Relaxed structures: P4/mmm TaRu(110) on C2/m In2Ge2O7(111)

3 cells of TaRu(110) on 1 of In2Ge2O7(111), with [1-1-1] along [1-10]; the film is strained by +1.2% and −1.8% in the plane and +0.6% along its normal. The learned potential PET-MAD placed the film on the substrate, for up to three pairs of terminations. DFT then relaxed up to 6 Å on each side of the interface, with the rest of the substrate held and the rest of the film rigid, and the same atoms of each slab alone.

The interface (12 Ge, 12 In, 42 O, 18 Ru and 18 Ta atoms), relaxed in r2SCAN+rVV10:
102
Lattice="5.5312 0 0 -0.8448 7.8308 0 0 0 44.8" pbc="T T F"
O 1.357 6.524 6.829
O 2.346 2.324 7.217
O 4.726 3.969 7.236
In 1.237 0.605 7.508
Ge 0.289 5.273 7.628
O 4.816 1.124 7.737
Ge 3.871 2.559 8.036
O 4.803 6.564 8.225
In 2.838 6.531 8.55
O 1.559 4.795 8.732
O 2.494 0.267 9.19
O 3.678 2.885 9.791
In 1.955 3.972 10.597
O 3.184 5.804 10.578
Ge 1.94 0.561 10.807
O 0.98 2.022 10.825
O 0.099 7.083 11.246
O 0.101 4.364 11.604
Ge 4.571 5.769 11.648
In 4.673 2.414 11.824
O 3.296 0.667 11.888
O 3.124 3.837 12.379
O 4.146 6.249 13.281
O 4.819 1.588 13.772
In 2.596 7.672 13.836
Ge 2.62 4.266 14.003
O 1.602 5.695 14.08
O 1.61 2.944 14.472
O 1.619 0.193 14.864
Ge 0.601 1.623 14.94
In -0.22 6.047 15.107
O 3.933 4.3 15.171
O 3.761 7.47 15.663
O 0.097 2.052 16.564
In 4.079 3.475 17.12
O -0.075 5.222 17.056
Ge 4.103 0.068 17.287
O 3.084 1.498 17.363
O 2.248 6.578 17.755
O 2.256 3.827 18.147
Ge 1.238 5.257 18.223
In 1.262 1.85 18.39
O 5.415 0.103 18.454
O -0.287 3.273 18.946
O 0.734 5.686 19.847
O 1.401 0.985 20.387
In 4.729 7.101 20.413
Ge 4.738 3.74 20.544
O 3.729 5.169 20.585
O 3.614 2.506 21.012
O 2.865 7.457 21.404
Ge 2.769 1.095 21.484
O 0.57 3.729 21.64
In 1.912 5.482 21.64
O 0.189 6.65 22.409
O 2.288 1.397 23.151
O 5.198 1.126 23.437
In 0.811 2.944 23.548
O 2.353 4.486 23.454
Ge -0.373 7.436 23.855
O 3.698 6.652 24.646
O 4.922 4.103 24.651
In 3.561 1.13 24.821
Ge 3.265 4.852 24.922
O 0.691 7.606 25.269
O 1.286 2.725 25.696
Ta -0.249 3.775 26.671
Ta 1.398 1.066 26.967
Ru 2.487 3.892 27.039
Ta 3.378 6.631 27.096
Ru 4.295 1.438 27.24
Ru 0.433 6.249 27.16
Ta 1.554 5.251 29.138
Ru 2.653 0.114 29.218
Ru 0.663 2.62 29.19
Ta 3.355 2.611 29.189
Ru 4.34 5 29.155
Ta 4.613 7.72 29.227
Ta 1.544 1.159 31.332
Ta -0.338 3.863 31.341
Ta 3.196 6.549 31.321
Ru 4.316 1.425 31.38
Ru 2.413 3.874 31.387
Ru 0.444 6.314 31.381
Ru 0.679 2.56 33.533
Ta 3.447 2.561 33.536
Ta 1.321 5.171 33.536
Ru 4.085 5.171 33.533
Ta -0.804 7.781 33.536
Ru 1.96 7.781 33.533
Ru 4.508 1.256 35.657
Ru 2.382 3.867 35.657
Ru 0.257 6.477 35.657
Ta 1.746 1.256 35.768
Ta -0.38 3.866 35.768
Ta 3.026 6.476 35.768
Ru 0.682 2.568 37.743
Ru 4.088 5.179 37.743
Ru 1.963 7.789 37.743
Ta 3.452 2.562 37.951
Ta 1.327 5.172 37.951
Ta -0.799 7.782 37.951

The slab of C2/m In2Ge2O7(111) alone (12 Ge, 12 In and 42 O atoms), relaxed in r2SCAN+rVV10:
66
Lattice="5.5312 0 0 -0.8448 7.8308 0 0 0 32" pbc="T T F"
O 1.357 6.524 6.716
O 2.346 2.324 7.104
O 4.726 3.969 7.123
In 1.237 0.605 7.395
Ge 0.289 5.273 7.515
O 4.816 1.124 7.624
Ge 3.871 2.559 7.923
O 4.803 6.564 8.112
In 2.838 6.531 8.437
O 1.559 4.795 8.619
O 2.494 0.267 9.077
O 3.678 2.885 9.678
In 1.955 3.972 10.484
O 3.184 5.804 10.466
Ge 1.94 0.561 10.694
O 0.98 2.022 10.713
O 0.099 7.083 11.133
O 0.101 4.364 11.491
Ge 4.571 5.769 11.535
In 4.673 2.414 11.711
O 3.296 0.667 11.775
O 3.124 3.837 12.267
O 4.146 6.249 13.168
O 4.819 1.588 13.66
In 2.596 7.672 13.724
Ge 2.62 4.266 13.891
O 1.602 5.695 13.967
O 1.61 2.944 14.359
O 1.619 0.193 14.751
Ge 0.601 1.623 14.827
In -0.22 6.047 14.994
O 3.933 4.3 15.058
O 3.761 7.47 15.55
O 0.097 2.052 16.451
O -0.075 5.222 16.943
In 4.079 3.475 17.007
Ge 4.103 0.068 17.174
O 3.084 1.498 17.25
O 2.248 6.578 17.642
O 2.256 3.827 18.034
Ge 1.238 5.257 18.111
O 5.415 0.103 18.341
In 1.262 1.85 18.278
O -0.287 3.273 18.833
O 0.734 5.686 19.735
O 1.397 0.944 20.221
In 4.73 7.082 20.349
Ge 4.794 3.718 20.466
O 3.758 5.138 20.521
O 3.673 2.435 20.811
Ge 2.745 1.097 21.311
O 2.885 7.485 21.325
O 0.651 3.676 21.533
In 1.903 5.516 21.503
O 0.187 6.587 22.339
O 2.189 1.393 22.931
O 2.329 4.691 23.36
In 1.021 2.983 23.556
O 4.585 2.879 23.86
Ge -0.015 6.894 24.095
O 5.382 0.466 24.39
Ge 3.582 4.181 24.469
In 3.449 1.03 24.609
O 4.718 5.445 24.875
O 1.508 7.141 24.91
O 2.503 2.96 25.281

The strained slab of P4/mmm TaRu(110) alone (18 Ru and 18 Ta atoms), relaxed in r2SCAN+rVV10:
36
Lattice="5.5312 0 0 -0.8448 7.8308 0 0 0 25.6" pbc="T T F"
Ta 5.094 3.823 7.332
Ta 1.654 1.19 7.414
Ta 3.11 6.505 7.363
Ru 4.453 1.266 7.558
Ru 2.363 3.8 7.552
Ru 0.31 6.372 7.565
Ta 1.38 5.121 9.526
Ta 3.258 2.451 9.564
Ru 0.432 2.714 9.594
Ru 4.113 5.138 9.584
Ru 2.174 7.574 9.596
Ta -0.622 7.829 9.623
Ta 1.619 1.179 11.731
Ru 4.361 1.389 11.772
Ta -0.408 3.872 11.755
Ru 2.377 3.866 11.77
Ru 0.474 6.306 11.75
Ta 3.206 6.547 11.756
Ru 0.698 2.563 13.93
Ta 3.465 2.563 13.933
Ta 1.34 5.173 13.933
Ru 4.103 5.173 13.93
Ta -0.786 7.784 13.933
Ru 1.978 7.783 13.93
Ru 4.526 1.259 16.054
Ru 2.4 3.869 16.054
Ru 0.275 6.479 16.054
Ta 1.764 1.258 16.165
Ta -0.361 3.868 16.165
Ta 3.045 6.479 16.165
Ru 0.701 2.571 18.14
Ru 4.107 5.181 18.14
Ru 1.981 7.791 18.14
Ta 3.47 2.564 18.348
Ta 1.345 5.175 18.348
Ta -0.78 7.785 18.348
